Relaxed structures from a DFT study of CCCC adsorbed on Si-terminated Mo3Si(110)

They can include metastable forms and reference structures, such as a clean host or a free molecule. Learned potentials proposed many of the starting structures, and made any amorphous part.

A slab (C4Mo48Si24), relaxed in rev-vdW-DF2 with the first 32 atoms held:
76
Lattice="11.9807 0 0 -3.9936 11.2955 0 0 0 22.5" pbc="T T F"
Si 5.99 0 6
Si 9.984 1.412 6
Si 1.997 2.824 6
Si 5.99 4.236 6
Si -1.997 5.648 6
Si 1.997 7.06 6
Si 5.99 8.472 6
Si -1.997 9.884 6
Mo 0.499 0.706 6.865
Mo 3.494 0.706 6.865
Mo -0.499 3.53 6.865
Mo 8.486 3.53 6.865
Mo 4.493 6.354 6.865
Mo 7.488 6.354 6.865
Mo 0.499 9.178 6.865
Mo 3.494 9.178 6.865
Mo 7.987 0.706 7.729
Mo 5.99 2.118 7.729
Mo 3.994 3.53 7.729
Mo 1.997 4.942 7.729
Mo 0 6.354 7.729
Mo -1.997 7.766 7.729
Mo 7.987 9.178 7.729
Mo 5.99 10.589 7.729
Mo 1.498 2.118 8.594
Mo 10.483 2.118 8.594
Mo 6.489 4.942 8.594
Mo 9.485 4.942 8.594
Mo 2.496 7.766 8.594
Mo 5.491 7.766 8.594
Mo -1.498 10.589 8.594
Mo 1.498 10.589 8.594
Si 0.006 0.006 9.437
Si 3.993 1.405 9.449
Si 7.988 2.826 9.427
Si -0.004 4.236 9.436
Si 3.999 5.652 9.424
Si 0.006 8.482 9.447
Si 3.985 9.886 9.425
Si 7.971 7.052 9.454
Mo 9.425 0.628 10.308
Mo 6.542 0.786 10.312
Mo 2.553 3.597 10.3
Mo 1.46 6.281 10.349
Mo -1.455 6.448 10.315
Mo -2.555 9.097 10.305
Mo 5.431 3.478 10.363
Mo 6.559 9.253 10.35
Mo 9.995 3.505 11.143
Mo 8.022 4.913 11.112
Mo 5.983 6.374 11.131
Mo 3.981 7.803 11.057
Mo 1.995 0.701 11.166
Mo 0.017 2.11 11.156
Mo 1.985 9.189 11.174
Mo -0.018 10.581 11.173
Mo 4.452 2.083 12.118
Mo 7.557 2.167 12.099
Mo 0.449 4.853 12.059
Mo 3.618 5.112 12.078
Mo -0.493 7.811 12.133
Mo 4.429 10.542 12.102
Mo 7.545 10.665 12.095
Mo 8.394 7.568 12.166
Si 6.021 0.079 12.689
Si 9.953 1.341 12.684
Si 2.065 2.92 12.694
Si -1.945 5.666 12.69
Si -2.074 9.777 12.706
Si 6.07 4.096 12.823
Si 1.883 7.074 12.801
Si 5.978 8.661 12.801
C 6.598 6.951 13.2
C 5.769 5.828 13.583
C 3.263 6.536 13.881
C 4.438 6.053 14.008

A slab (C4Mo48Si24), relaxed in rev-vdW-DF2 with the first 32 atoms held:
76
Lattice="11.9807 0 0 -3.9936 11.2955 0 0 0 22.5" pbc="T T F"
Si 5.99 0 6
Si 9.984 1.412 6
Si 1.997 2.824 6
Si 5.99 4.236 6
Si -1.997 5.648 6
Si 1.997 7.06 6
Si 5.99 8.472 6
Si -1.997 9.884 6
Mo 0.499 0.706 6.865
Mo 3.494 0.706 6.865
Mo -0.499 3.53 6.865
Mo 8.486 3.53 6.865
Mo 4.493 6.354 6.865
Mo 7.488 6.354 6.865
Mo 0.499 9.178 6.865
Mo 3.494 9.178 6.865
Mo 7.987 0.706 7.729
Mo 5.99 2.118 7.729
Mo 3.994 3.53 7.729
Mo 1.997 4.942 7.729
Mo 0 6.354 7.729
Mo -1.997 7.766 7.729
Mo 7.987 9.178 7.729
Mo 5.99 10.589 7.729
Mo 1.498 2.118 8.594
Mo 10.483 2.118 8.594
Mo 6.489 4.942 8.594
Mo 9.485 4.942 8.594
Mo 2.496 7.766 8.594
Mo 5.491 7.766 8.594
Mo -1.498 10.589 8.594
Mo 1.498 10.589 8.594
Si 0 0.021 9.439
Si 3.986 1.398 9.435
Si 7.996 2.832 9.443
Si 0.005 4.212 9.426
Si 4.009 5.648 9.438
Si 7.972 7.04 9.437
Si 0 8.482 9.434
Si 4 9.883 9.444
Mo 6.545 0.754 10.291
Mo 5.444 3.426 10.319
Mo 1.472 6.294 10.278
Mo -2.556 9.085 10.308
Mo 6.547 9.256 10.312
Mo 9.442 0.64 10.366
Mo 2.541 3.597 10.356
Mo -1.44 6.422 10.357
Mo 1.993 0.664 11.123
Mo 9.983 3.552 11.064
Mo 0.044 2.121 11.192
Mo 7.945 4.952 11.183
Mo 5.981 6.382 11.17
Mo 3.987 7.781 11.155
Mo 2.002 9.183 11.168
Mo 0.006 10.583 11.155
Mo 0.425 4.907 12.021
Mo 4.45 2.037 12.134
Mo 7.513 2.226 12.129
Mo 3.518 5.031 12.081
Mo 8.44 7.716 12.114
Mo -0.441 7.832 12.1
Mo 4.447 10.523 12.126
Mo 7.536 10.618 12.099
Si 6.035 0.066 12.699
Si 5.826 4.201 12.691
Si 1.946 6.992 12.696
Si 6.031 8.542 12.695
Si -2.036 9.822 12.684
Si 2.124 2.837 12.827
C 8.739 3.682 12.844
Si 10.006 1.248 12.862
Si -1.962 5.861 12.857
C 0.381 3.071 13.204
C 10.03 4.002 13.328
C -1.012 2.872 13.366

A slab (C4Mo48Si24), relaxed in rev-vdW-DF2 with the first 32 atoms held:
76
Lattice="11.9807 0 0 -3.9936 11.2955 0 0 0 22.5" pbc="T T F"
Si 5.99 0 6
Si 9.984 1.412 6
Si 1.997 2.824 6
Si 5.99 4.236 6
Si -1.997 5.648 6
Si 1.997 7.06 6
Si 5.99 8.472 6
Si -1.997 9.884 6
Mo 0.499 0.706 6.865
Mo 3.494 0.706 6.865
Mo -0.499 3.53 6.865
Mo 8.486 3.53 6.865
Mo 4.493 6.354 6.865
Mo 7.488 6.354 6.865
Mo 0.499 9.178 6.865
Mo 3.494 9.178 6.865
Mo 7.987 0.706 7.729
Mo 5.99 2.118 7.729
Mo 3.994 3.53 7.729
Mo 1.997 4.942 7.729
Mo 0 6.354 7.729
Mo -1.997 7.766 7.729
Mo 7.987 9.178 7.729
Mo 5.99 10.589 7.729
Mo 1.498 2.118 8.594
Mo 10.483 2.118 8.594
Mo 6.489 4.942 8.594
Mo 9.485 4.942 8.594
Mo 2.496 7.766 8.594
Mo 5.491 7.766 8.594
Mo -1.498 10.589 8.594
Mo 1.498 10.589 8.594
Si 0.004 0.002 9.417
Si 7.993 2.828 9.432
Si 0.008 4.224 9.422
Si 4.002 5.657 9.436
Si 7.976 7.067 9.44
Si 4.006 1.39 9.457
Si 0.027 8.504 9.475
Si 3.97 9.881 9.453
Mo 9.432 0.62 10.31
Mo 5.452 3.466 10.298
Mo 2.578 3.609 10.307
Mo 1.449 6.279 10.344
Mo -1.474 6.395 10.253
Mo 6.551 9.263 10.311
Mo 6.541 0.787 10.351
Mo -2.522 9.114 10.375
Mo 1.959 0.761 11.088
Mo -0.03 2.121 11.134
Mo 9.982 3.553 11.147
Mo 4.028 7.776 11.131
Mo 7.993 4.958 11.162
Mo 5.998 6.346 11.158
Mo 2.025 9.147 11.216
Mo -0.011 10.636 11.249
Mo 4.351 2.058 12.147
Mo 7.567 2.229 12.076
Mo 0.437 4.841 12.067
Mo 3.563 4.97 12.122
Mo 8.458 7.728 12.114
Mo -0.468 7.79 12.056
Mo 4.498 10.543 12.133
Mo 7.539 10.669 12.092
Si 9.944 1.363 12.679
Si 1.997 2.887 12.683
Si 5.943 4.154 12.704
Si -1.936 5.726 12.69
Si 6.042 8.532 12.691
Si 6.219 0.155 12.839
Si 2.039 6.843 12.805
Si -2.121 9.947 12.846
C 4.418 0.296 13.295
C 1.396 8.461 13.287
C 0.276 9.173 13.485
C -0.375 10.431 13.529

A slab (C4Mo48Si24), relaxed in rev-vdW-DF2 with the first 32 atoms held:
76
Lattice="11.9807 0 0 -3.9936 11.2955 0 0 0 22.5" pbc="T T F"
Si 5.99 0 6
Si 9.984 1.412 6
Si 1.997 2.824 6
Si 5.99 4.236 6
Si -1.997 5.648 6
Si 1.997 7.06 6
Si 5.99 8.472 6
Si -1.997 9.884 6
Mo 0.499 0.706 6.865
Mo 3.494 0.706 6.865
Mo -0.499 3.53 6.865
Mo 8.486 3.53 6.865
Mo 4.493 6.354 6.865
Mo 7.488 6.354 6.865
Mo 0.499 9.178 6.865
Mo 3.494 9.178 6.865
Mo 7.987 0.706 7.729
Mo 5.99 2.118 7.729
Mo 3.994 3.53 7.729
Mo 1.997 4.942 7.729
Mo 0 6.354 7.729
Mo -1.997 7.766 7.729
Mo 7.987 9.178 7.729
Mo 5.99 10.589 7.729
Mo 1.498 2.118 8.594
Mo 10.483 2.118 8.594
Mo 6.489 4.942 8.594
Mo 9.485 4.942 8.594
Mo 2.496 7.766 8.594
Mo 5.491 7.766 8.594
Mo -1.498 10.589 8.594
Mo 1.498 10.589 8.594
Si 0.008 0.023 9.441
Si 3.998 1.405 9.43
Si -0.009 4.226 9.435
Si 4.012 5.663 9.441
Si 7.981 7.048 9.435
Si 0.003 8.476 9.418
Si 3.986 9.886 9.43
Si 7.985 2.82 9.456
Mo 9.406 0.644 10.348
Mo 6.545 0.784 10.347
Mo 5.459 3.435 10.348
Mo 2.569 3.597 10.304
Mo 1.437 6.265 10.314
Mo -1.445 6.428 10.312
Mo -2.559 9.091 10.314
Mo 6.529 9.269 10.304
Mo 0.047 2.145 11.145
Mo 6.001 6.407 11.145
Mo 1.994 9.158 11.124
Mo -0.017 10.58 11.124
Mo 2.017 0.714 11.171
Mo 9.98 3.519 11.172
Mo 7.979 4.934 11.172
Mo 3.995 7.787 11.171
Mo 0.459 4.876 12.105
Mo 3.499 5.065 12.056
Mo 8.439 7.705 12.105
Mo -0.466 7.812 12.103
Mo 7.603 10.634 12.056
Mo 4.51 2.03 12.214
Mo 4.405 10.575 12.214
Mo 7.542 2.194 12.285
Si 10.179 1.377 12.719
Si 2.084 2.911 12.699
Si 5.893 4.407 12.72
Si -1.958 5.701 12.686
Si 1.926 7.021 12.689
Si 6.045 8.582 12.699
Si -2.008 9.803 12.689
Si 1.932 11.203 12.666
C 8.776 0.784 13.756
C 5.803 2.887 13.756
C 7.879 1.561 14.422
C 6.834 2.3 14.422

A slab (C4Mo48Si24), relaxed in rev-vdW-DF2 with the first 32 atoms held:
76
Lattice="11.9807 0 0 -3.9936 11.2955 0 0 0 22.5" pbc="T T F"
Si 5.99 0 6
Si 9.984 1.412 6
Si 1.997 2.824 6
Si 5.99 4.236 6
Si -1.997 5.648 6
Si 1.997 7.06 6
Si 5.99 8.472 6
Si -1.997 9.884 6
Mo 0.499 0.706 6.865
Mo 3.494 0.706 6.865
Mo -0.499 3.53 6.865
Mo 8.486 3.53 6.865
Mo 4.493 6.354 6.865
Mo 7.488 6.354 6.865
Mo 0.499 9.178 6.865
Mo 3.494 9.178 6.865
Mo 7.987 0.706 7.729
Mo 5.99 2.118 7.729
Mo 3.994 3.53 7.729
Mo 1.997 4.942 7.729
Mo 0 6.354 7.729
Mo -1.997 7.766 7.729
Mo 7.987 9.178 7.729
Mo 5.99 10.589 7.729
Mo 1.498 2.118 8.594
Mo 10.483 2.118 8.594
Mo 6.489 4.942 8.594
Mo 9.485 4.942 8.594
Mo 2.496 7.766 8.594
Mo 5.491 7.766 8.594
Mo -1.498 10.589 8.594
Mo 1.498 10.589 8.594
Si 0.007 0.01 9.429
Si 3.97 1.395 9.442
Si 4.003 5.644 9.437
Si 7.978 7.058 9.437
Si 0 8.481 9.427
Si 3.99 9.876 9.437
Si 8.014 2.83 9.451
Si -0.018 4.241 9.455
Mo 6.557 0.789 10.313
Mo 5.439 3.439 10.306
Mo 1.47 6.294 10.285
Mo -2.56 9.094 10.31
Mo 6.541 9.257 10.31
Mo 9.435 0.637 10.355
Mo 2.529 3.603 10.372
Mo -1.436 6.418 10.355
Mo -0.047 2.139 11.052
Mo 7.945 4.947 11.124
Mo 1.999 9.169 11.149
Mo 1.977 0.647 11.167
Mo 9.939 3.603 11.216
Mo 5.968 6.358 11.152
Mo 3.989 7.771 11.165
Mo 0.016 10.602 11.153
Mo 4.459 2.07 12.085
Mo 7.514 2.163 12.135
Mo 0.474 4.839 12.149
Mo 3.558 5.022 12.099
Mo 8.4 7.723 12.128
Mo -0.405 7.854 12.067
Mo 4.426 10.485 12.11
Mo 7.637 10.651 12.099
Si 6.032 0.063 12.681
Si 5.948 4.171 12.696
Si 1.943 6.973 12.704
Si 6.038 8.547 12.706
Si -1.988 9.735 12.692
Si 2.069 2.782 12.783
Si -2.037 5.942 12.83
Si 9.76 1.198 12.864
C 0.745 1.309 12.921
C -0.501 1.899 13.314
C -0.554 3.333 13.317
C -1.442 4.335 13.297
